Relaxed point defects in Tl2HgSnTe4 (I-42m)

Each is one defect in a periodic cell, named by the atoms that it adds and removes. Nearby atoms may have rearranged, and its site needn't be the most stable one. Unless it was free, the lattice is the bulk crystal's, which may come from another functional.

One Sn vacancy (Hg8Sn7Te32Tl16), relaxed in r2SCANh:
63
Lattice="8.6137 -8.6137 7.3036 8.6137 8.6137 7.3036 -8.6137 8.6137 7.3036" pbc="T T T"
Te 1.348 1.479 1.872
Tl 4.095 0.159 3.644
Te -0.215 0.851 4.04
Te 5.848 5.788 5.383
Te 5.752 -2.781 5.528
Te -2.761 5.743 5.548
Te 2.76 2.847 5.7
Tl 4.492 0.061 7.243
Tl 4.417 8.41 7.225
Tl 8.545 -4.352 7.301
Tl 8.526 4.121 7.338
Sn 4.422 4.393 7.335
Hg 0.023 8.553 7.298
Tl 0.173 4.399 7.452
Hg 8.547 8.318 7.486
Te 6.79 6.713 8.852
Te 5.768 2.724 9.126
Te 2.816 5.877 9.09
Te 7.031 -1.534 9.23
Te 10.113 1.497 9.155
Te -1.575 7.081 9.205
Te 1.566 10.061 9.186
Te 1.448 1.473 9.255
Tl 8.719 -4.131 10.948
Tl 4.117 0.001 10.927
Sn 8.576 0.018 10.933
Hg 12.749 4.415 10.896
Tl 8.335 4.471 10.871
Tl 5.059 8.314 10.929
Sn -0.013 8.603 10.932
Hg 4.367 12.817 10.942
Hg 12.838 -4.272 10.951
Tl 12.882 0.31 11.003
Tl -0.36 4.271 10.976
Hg 4.195 4.278 11.015
Te 9.764 7.304 12.409
Te 10.12 -1.552 12.641
Te 7.059 1.502 12.717
Te 1.477 7.014 12.663
Te -1.545 10.116 12.691
Te 2.628 2.696 12.825
Te 11.261 2.865 12.806
Te 2.768 11.363 12.81
Te 5.83 5.653 13.023
Tl 4.438 -0.145 14.456
Tl 4.008 8.463 14.472
Sn 4.162 4.134 14.636
Sn 12.874 4.26 14.562
Hg -0.033 8.505 14.577
Sn 4.248 12.892 14.587
Tl 8.489 3.887 14.776
Hg 9.183 7.908 15.001
Te 2.704 14.507 16.238
Te 14.421 2.72 16.296
Te 2.675 5.795 16.3
Te 11.401 5.808 16.339
Te 5.639 2.591 16.396
Te 5.731 11.394 16.394
Te 7.011 7.05 16.591
Tl 8.697 4.396 18.28
Sn 8.492 8.623 18.368
Te 10.097 7.054 20.008
Te 7.019 10.145 20.126
